Relaxed structures from a DFT study of Al on Si's site at the Lomer edge dislocation in Si (Fd-3m)

They can include metastable forms and reference structures, such as a clean host or a free molecule. Learned potentials proposed many of the starting structures, and made any amorphous part.

Carriers that the clean core traps (Si560, charge -2), relaxed in r2SCAN:
560
Lattice="19.118 -19.3038 -1.9265 19.1181 19.3038 1.9234 0 0 15.3992" pbc="T T T"
Si 19.2 -17.249 -0.002
Si 21.218 -15.867 -0.003
Si 17.39 -15.842 -0.003
Si 15.895 -11.679 -0.002
Si 19.632 -11.739 -0.003
Si 23.475 -11.734 -0.005
Si 12.126 -11.556 -0.002
Si 25.455 -10.368 -0.005
Si 10.192 -10.293 -0.001
Si 14.051 -10.292 -0.002
Si 17.786 -10.318 -0.003
Si 21.558 -10.346 -0.005
Si 8.276 -6.472 0
Si 12.122 -6.469 -0.001
Si 15.835 -6.304 -0.002
Si 19.541 -6.195 -0.006
Si 23.4 -6.169 -0.007
Si 27.347 -6.038 -0.005
Si 31.267 -6.035 -0.002
Si 10.198 -5.238 0
Si 6.492 -5.023 -0.001
Si 13.905 -5.018 0
Si 17.591 -4.812 -0.004
Si 21.404 -4.803 -0.006
Si 25.291 -4.74 -0.006
Si 33.33 -4.738 -0.002
Si 29.308 -4.571 -0.003
Si 9.01 -1.244 -0.001
Si 11.394 -1.238 0.001
Si 5.414 -0.765 0
Si 14.99 -0.763 -0.002
Si 1.541 -0.709 0
Si 18.849 -0.713 -0.003
Si 22.712 -0.679 -0.006
Si 35.901 -0.666 -0.003
Si 26.65 -0.548 -0.004
Si 31.956 -0.543 -0.003
Si 18.849 -18.593 1.923
Si 17.581 -14.485 1.922
Si 21.399 -14.496 1.922
Si 19.534 -13.107 1.921
Si 23.402 -13.136 1.92
Si 15.825 -12.993 1.923
Si 10.196 -9.011 1.924
Si 14.054 -9.007 1.923
Si 17.789 -8.981 1.922
Si 21.559 -8.955 1.919
Si 25.452 -8.933 1.92
Si 29.31 -8.925 1.922
Si 8.262 -7.748 1.925
Si 12.129 -7.746 1.924
Si 15.899 -7.619 1.923
Si 19.636 -7.562 1.92
Si 23.477 -7.569 1.919
Si 27.378 -7.482 1.921
Si 10.201 -3.991 1.925
Si 6.587 -3.721 1.924
Si 13.816 -3.715 1.925
Si 17.401 -3.456 1.92
Si 21.219 -3.434 1.918
Si 25.159 -3.343 1.917
Si 33.457 -3.339 1.923
Si 29.303 -3.108 1.921
Si 8.511 -2.478 1.924
Si 11.89 -2.475 1.926
Si 4.989 -2.099 1.925
Si 15.418 -2.096 1.923
Si 19.213 -2.053 1.923
Si 23.063 -2.026 1.92
Si 35.565 -2.02 1.922
Si 27.053 -1.895 1.921
Si 31.56 -1.893 1.922
Si 7.947 1.896 1.924
Si 12.451 1.898 1.925
Si 3.942 2.022 1.924
Si 16.44 2.029 1.926
Si 20.29 2.056 1.923
Si 24.085 2.098 1.923
Si 34.519 2.101 1.921
Si 27.615 2.476 1.92
Si 30.996 2.478 1.922
Si 10.202 3.112 1.925
Si 6.05 3.342 1.923
Si 14.345 3.346 1.929
Si 18.285 3.437 1.928
Si 22.102 3.458 1.926
Si 25.689 3.715 1.922
Si 32.919 3.721 1.922
Si 29.305 3.991 1.922
Si 8.26 7.484 1.923
Si 12.127 7.485 1.926
Si 16.028 7.573 1.927
Si 19.868 7.565 1.927
Si 23.606 7.62 1.923
Si 27.377 7.745 1.922
Si 10.196 8.929 1.925
Si 14.053 8.937 1.927
Si 17.946 8.959 1.927
Si 21.716 8.983 1.924
Si 25.451 9.007 1.923
Si 23.681 12.994 1.923
Si 16.104 13.139 1.926
Si 19.973 13.109 1.925
Si 18.108 14.499 1.924
Si 21.926 14.487 1.924
Si 19.2 -17.249 3.848
Si 21.218 -15.867 3.847
Si 17.389 -15.842 3.847
Si 15.896 -11.679 3.848
Si 19.632 -11.739 3.846
Si 23.476 -11.734 3.845
Si 12.126 -11.556 3.848
Si 25.455 -10.368 3.845
Si 10.192 -10.293 3.849
Si 14.051 -10.292 3.848
Si 17.786 -10.318 3.847
Si 21.558 -10.346 3.844
Si 8.276 -6.472 3.85
Si 12.122 -6.469 3.849
Si 15.835 -6.304 3.848
Si 19.541 -6.195 3.844
Si 23.4 -6.169 3.843
Si 27.348 -6.038 3.845
Si 31.267 -6.035 3.848
Si 10.198 -5.238 3.85
Si 6.492 -5.023 3.849
Si 13.905 -5.018 3.849
Si 17.591 -4.812 3.845
Si 21.404 -4.803 3.844
Si 25.291 -4.74 3.843
Si 33.33 -4.738 3.848
Si 29.308 -4.571 3.846
Si 9.01 -1.244 3.849
Si 5.414 -0.765 3.85
Si 14.99 -0.763 3.847
Si 1.541 -0.709 3.85
Si 18.849 -0.713 3.847
Si 22.711 -0.679 3.844
Si 35.901 -0.666 3.847
Si 26.65 -0.548 3.845
Si 31.956 -0.543 3.847
Si 7.552 0.545 3.849
Si 3.606 0.668 3.849
Si 20.653 0.716 3.849
Si 24.513 0.765 3.849
Si 34.093 0.767 3.846
Si 28.112 1.239 3.845
Si 30.496 1.245 3.847
Si 10.198 4.575 3.85
Si 6.176 4.741 3.848
Si 25.6 5.019 3.847
Si 33.014 5.024 3.847
Si 29.307 5.238 3.847
Si 8.238 6.038 3.849
Si 23.669 6.305 3.848
Si 27.384 6.469 3.847
Si 31.23 6.472 3.847
Si 21.719 10.32 3.849
Si 25.455 10.293 3.848
Si 19.873 11.741 3.85
Si 23.61 11.68 3.848
Si 12.127 11.824 3.85
Si 22.118 15.844 3.849
Si 18.289 15.87 3.85
Si 20.308 17.251 3.848
Si 11.394 -1.238 3.851
Si 12.854 0.551 3.851
Si 16.791 0.681 3.852
Si 14.214 4.743 3.853
Si 18.1 4.806 3.852
Si 21.913 4.814 3.851
Si 12.157 6.042 3.852
Si 16.104 6.173 3.853
Si 19.963 6.197 3.852
Si 17.948 10.35 3.852
Si 14.05 10.372 3.851
Si 16.03 11.737 3.851
Si 18.849 -18.593 5.773
Si 17.58 -14.485 5.772
Si 21.398 -14.496 5.772
Si 19.534 -13.107 5.771
Si 23.401 -13.136 5.77
Si 15.825 -12.993 5.773
Si 10.196 -9.011 5.774
Si 14.054 -9.007 5.773
Si 17.789 -8.981 5.772
Si 21.559 -8.955 5.769
Si 25.452 -8.933 5.77
Si 29.31 -8.925 5.772
Si 8.262 -7.748 5.774
Si 12.129 -7.746 5.774
Si 15.899 -7.619 5.773
Si 19.636 -7.562 5.769
Si 23.477 -7.569 5.769
Si 27.378 -7.482 5.77
Si 10.201 -3.991 5.774
Si 6.587 -3.721 5.774
Si 13.816 -3.715 5.775
Si 17.401 -3.456 5.77
Si 21.218 -3.434 5.768
Si 25.159 -3.343 5.767
Si 33.457 -3.339 5.773
Si 29.303 -3.108 5.771
Si 8.511 -2.477 5.774
Si 11.89 -2.475 5.776
Si 4.989 -2.099 5.775
Si 15.418 -2.096 5.773
Si 19.212 -2.053 5.773
Si 23.063 -2.026 5.77
Si 35.565 -2.02 5.772
Si 27.053 -1.895 5.771
Si 31.56 -1.893 5.772
Si 7.947 1.896 5.774
Si 12.451 1.898 5.775
Si 3.942 2.022 5.774
Si 16.44 2.029 5.776
Si 20.29 2.056 5.773
Si 24.085 2.098 5.773
Si 34.519 2.101 5.771
Si 27.615 2.476 5.77
Si 30.995 2.478 5.772
Si 10.202 3.112 5.775
Si 6.05 3.342 5.773
Si 14.345 3.346 5.779
Si 18.285 3.437 5.778
Si 22.102 3.458 5.776
Si 25.689 3.715 5.771
Si 32.919 3.721 5.772
Si 29.304 3.991 5.771
Si 8.26 7.484 5.773
Si 12.127 7.485 5.775
Si 16.028 7.573 5.777
Si 19.868 7.565 5.776
Si 23.606 7.62 5.773
Si 27.377 7.745 5.772
Si 10.196 8.929 5.774
Si 14.053 8.937 5.776
Si 17.946 8.959 5.777
Si 21.716 8.983 5.774
Si 25.451 9.007 5.773
Si 23.681 12.994 5.773
Si 16.105 13.139 5.776
Si 19.973 13.109 5.775
Si 18.108 14.499 5.774
Si 21.926 14.487 5.774
Si 19.2 -17.249 7.698
Si 21.218 -15.867 7.696
Si 17.39 -15.842 7.697
Si 15.895 -11.679 7.698
Si 19.632 -11.739 7.696
Si 23.475 -11.734 7.695
Si 12.126 -11.556 7.698
Si 25.455 -10.368 7.695
Si 10.192 -10.293 7.699
Si 14.051 -10.292 7.698
Si 17.786 -10.318 7.697
Si 21.558 -10.346 7.694
Si 8.276 -6.472 7.699
Si 12.122 -6.469 7.699
Si 15.835 -6.304 7.698
Si 19.541 -6.195 7.694
Si 23.4 -6.169 7.693
Si 27.348 -6.038 7.694
Si 31.267 -6.035 7.697
Si 10.198 -5.238 7.699
Si 6.492 -5.023 7.699
Si 13.905 -5.018 7.699
Si 17.591 -4.812 7.695
Si 21.404 -4.803 7.694
Si 25.291 -4.74 7.693
Si 33.33 -4.738 7.698
Si 29.308 -4.571 7.696
Si 9.01 -1.244 7.699
Si 11.394 -1.238 7.701
Si 5.414 -0.765 7.7
Si 14.99 -0.763 7.697
Si 1.541 -0.709 7.7
Si 18.849 -0.713 7.697
Si 22.711 -0.679 7.694
Si 35.901 -0.666 7.697
Si 26.65 -0.548 7.695
Si 31.956 -0.543 7.697
Si 7.552 0.545 7.699
Si 12.854 0.551 7.7
Si 3.606 0.668 7.699
Si 16.791 0.681 7.702
Si 20.653 0.716 7.699
Si 24.513 0.765 7.698
Si 34.093 0.767 7.696
Si 28.112 1.239 7.695
Si 30.496 1.245 7.697
Si 10.198 4.575 7.7
Si 6.176 4.741 7.698
Si 14.214 4.743 7.702
Si 18.1 4.806 7.702
Si 21.913 4.814 7.701
Si 25.599 5.019 7.696
Si 33.014 5.024 7.697
Si 29.307 5.238 7.696
Si 8.238 6.038 7.698
Si 12.157 6.042 7.701
Si 16.104 6.173 7.703
Si 19.963 6.197 7.702
Si 23.669 6.305 7.698
Si 27.384 6.469 7.697
Si 31.229 6.472 7.696
Si 17.948 10.35 7.702
Si 21.719 10.32 7.699
Si 25.455 10.293 7.698
Si 14.05 10.372 7.701
Si 16.03 11.737 7.701
Si 19.873 11.741 7.7
Si 23.61 11.68 7.698
Si 12.127 11.824 7.699
Si 22.118 15.844 7.699
Si 18.29 15.87 7.699
Si 20.308 17.251 7.698
Si 18.849 -18.593 9.623
Si 17.581 -14.485 9.622
Si 21.399 -14.496 9.621
Si 19.534 -13.107 9.621
Si 23.401 -13.136 9.62
Si 15.825 -12.993 9.623
Si 10.196 -9.011 9.624
Si 14.054 -9.007 9.623
Si 17.789 -8.981 9.622
Si 21.559 -8.955 9.619
Si 25.452 -8.933 9.619
Si 29.31 -8.925 9.621
Si 8.262 -7.748 9.624
Si 12.129 -7.746 9.624
Si 15.899 -7.619 9.623
Si 19.636 -7.562 9.619
Si 23.477 -7.569 9.619
Si 27.378 -7.482 9.62
Si 10.201 -3.991 9.624
Si 6.587 -3.721 9.624
Si 13.816 -3.715 9.624
Si 17.401 -3.456 9.62
Si 21.219 -3.434 9.618
Si 25.159 -3.343 9.617
Si 33.457 -3.339 9.623
Si 29.303 -3.108 9.621
Si 8.511 -2.478 9.624
Si 11.89 -2.475 9.626
Si 4.989 -2.099 9.624
Si 15.418 -2.096 9.623
Si 19.213 -2.053 9.623
Si 23.063 -2.026 9.62
Si 35.565 -2.02 9.622
Si 27.053 -1.895 9.621
Si 31.56 -1.893 9.622
Si 7.947 1.896 9.624
Si 12.451 1.898 9.625
Si 3.942 2.022 9.624
Si 16.44 2.029 9.626
Si 20.29 2.056 9.623
Si 24.085 2.098 9.623
Si 34.519 2.101 9.621
Si 27.615 2.476 9.62
Si 30.996 2.478 9.622
Si 10.202 3.112 9.625
Si 6.05 3.342 9.622
Si 14.345 3.346 9.628
Si 18.285 3.437 9.628
Si 22.102 3.458 9.626
Si 25.689 3.715 9.621
Si 32.919 3.721 9.622
Si 29.305 3.991 9.621
Si 8.26 7.484 9.623
Si 12.127 7.485 9.625
Si 16.028 7.573 9.627
Si 19.868 7.565 9.626
Si 23.606 7.62 9.623
Si 27.377 7.745 9.622
Si 10.196 8.929 9.624
Si 14.053 8.937 9.626
Si 17.946 8.959 9.627
Si 21.716 8.983 9.624
Si 25.451 9.007 9.623
Si 23.681 12.994 9.623
Si 16.105 13.139 9.626
Si 19.973 13.109 9.625
Si 18.108 14.499 9.624
Si 21.927 14.487 9.624
Si 19.2 -17.249 11.547
Si 21.218 -15.867 11.546
Si 17.389 -15.842 11.547
Si 15.896 -11.679 11.548
Si 19.632 -11.739 11.546
Si 23.476 -11.734 11.545
Si 12.126 -11.556 11.548
Si 25.455 -10.368 11.545
Si 10.192 -10.293 11.548
Si 14.051 -10.292 11.548
Si 17.786 -10.318 11.547
Si 21.558 -10.346 11.544
Si 8.276 -6.472 11.549
Si 12.122 -6.469 11.549
Si 15.835 -6.304 11.548
Si 19.541 -6.195 11.544
Si 23.4 -6.169 11.543
Si 27.347 -6.038 11.544
Si 31.267 -6.035 11.547
Si 10.198 -5.238 11.549
Si 6.492 -5.023 11.549
Si 13.905 -5.018 11.549
Si 17.591 -4.812 11.545
Si 21.404 -4.803 11.544
Si 25.291 -4.74 11.543
Si 33.33 -4.738 11.548
Si 29.308 -4.571 11.546
Si 9.01 -1.244 11.549
Si 5.414 -0.765 11.55
Si 14.99 -0.763 11.547
Si 1.541 -0.709 11.549
Si 18.849 -0.713 11.547
Si 22.712 -0.679 11.544
Si 35.901 -0.666 11.547
Si 26.65 -0.548 11.545
Si 31.956 -0.543 11.547
Si 7.552 0.545 11.549
Si 3.606 0.668 11.549
Si 20.653 0.716 11.549
Si 24.513 0.765 11.548
Si 34.093 0.767 11.546
Si 28.112 1.239 11.545
Si 30.496 1.245 11.547
Si 10.198 4.575 11.549
Si 6.176 4.741 11.547
Si 25.6 5.019 11.546
Si 33.014 5.024 11.547
Si 29.307 5.238 11.546
Si 8.238 6.038 11.548
Si 23.669 6.305 11.548
Si 27.384 6.469 11.547
Si 31.229 6.472 11.546
Si 21.719 10.32 11.549
Si 25.455 10.293 11.548
Si 19.873 11.741 11.549
Si 23.611 11.68 11.548
Si 12.127 11.824 11.549
Si 22.118 15.844 11.549
Si 18.289 15.87 11.549
Si 20.308 17.251 11.548
Si 11.394 -1.238 11.551
Si 12.854 0.551 11.55
Si 16.791 0.681 11.552
Si 14.214 4.743 11.552
Si 18.1 4.806 11.552
Si 21.913 4.814 11.55
Si 12.157 6.042 11.551
Si 16.104 6.173 11.553
Si 19.963 6.197 11.552
Si 17.948 10.35 11.551
Si 14.05 10.372 11.55
Si 16.03 11.737 11.551
Si 18.849 -18.593 13.472
Si 17.58 -14.485 13.472
Si 21.398 -14.496 13.471
Si 19.534 -13.107 13.471
Si 23.401 -13.136 13.47
Si 15.825 -12.993 13.473
Si 10.196 -9.011 13.473
Si 14.054 -9.007 13.473
Si 17.789 -8.981 13.472
Si 21.559 -8.955 13.469
Si 25.452 -8.933 13.469
Si 29.31 -8.925 13.471
Si 8.262 -7.748 13.474
Si 12.129 -7.746 13.473
Si 15.899 -7.619 13.473
Si 19.636 -7.562 13.469
Si 23.477 -7.569 13.468
Si 27.378 -7.482 13.47
Si 10.201 -3.991 13.474
Si 6.587 -3.721 13.474
Si 13.816 -3.715 13.474
Si 17.401 -3.456 13.469
Si 21.219 -3.434 13.468
Si 25.159 -3.343 13.467
Si 33.457 -3.339 13.473
Si 29.303 -3.108 13.471
Si 8.511 -2.478 13.473
Si 11.89 -2.475 13.475
Si 4.989 -2.099 13.474
Si 15.418 -2.096 13.472
Si 19.212 -2.053 13.472
Si 23.063 -2.026 13.469
Si 35.565 -2.02 13.472
Si 27.053 -1.895 13.47
Si 31.559 -1.893 13.472
Si 7.947 1.896 13.474
Si 12.451 1.898 13.475
Si 3.942 2.022 13.473
Si 16.44 2.029 13.476
Si 20.29 2.056 13.473
Si 24.085 2.098 13.473
Si 34.519 2.101 13.471
Si 27.615 2.476 13.47
Si 30.995 2.478 13.472
Si 10.202 3.112 13.475
Si 6.05 3.342 13.472
Si 14.345 3.346 13.478
Si 18.285 3.437 13.477
Si 22.102 3.458 13.476
Si 25.689 3.716 13.471
Si 32.919 3.721 13.472
Si 29.305 3.991 13.471
Si 8.26 7.484 13.473
Si 12.127 7.485 13.475
Si 16.028 7.573 13.477
Si 19.868 7.565 13.476
Si 23.606 7.62 13.473
Si 27.377 7.745 13.472
Si 10.196 8.929 13.474
Si 14.053 8.937 13.476
Si 17.946 8.959 13.477
Si 21.716 8.983 13.474
Si 25.451 9.007 13.473
Si 23.681 12.994 13.473
Si 16.104 13.139 13.475
Si 19.972 13.109 13.474
Si 18.108 14.499 13.474
Si 21.926 14.487 13.474
Si 7.552 0.545 15.399
Si 12.854 0.551 15.4
Si 3.606 0.668 15.398
Si 16.791 0.681 15.401
Si 20.653 0.716 15.398
Si 24.513 0.765 15.398
Si 34.093 0.767 15.396
Si 28.112 1.239 15.395
Si 30.496 1.245 15.397
Si 10.198 4.575 15.399
Si 6.176 4.741 15.397
Si 14.214 4.743 15.402
Si 18.1 4.806 15.401
Si 21.913 4.814 15.4
Si 25.599 5.019 15.396
Si 33.014 5.024 15.396
Si 29.307 5.238 15.396
Si 8.238 6.038 15.398
Si 12.157 6.042 15.401
Si 16.104 6.173 15.403
Si 19.963 6.197 15.402
Si 23.669 6.305 15.398
Si 27.384 6.469 15.397
Si 31.229 6.472 15.396
Si 17.948 10.35 15.401
Si 21.719 10.32 15.398
Si 25.455 10.293 15.398
Si 14.05 10.372 15.4
Si 16.03 11.737 15.401
Si 19.873 11.741 15.399
Si 23.61 11.68 15.398
Si 12.127 11.824 15.399
Si 22.118 15.844 15.399
Si 18.29 15.87 15.399
Si 20.308 17.251 15.398
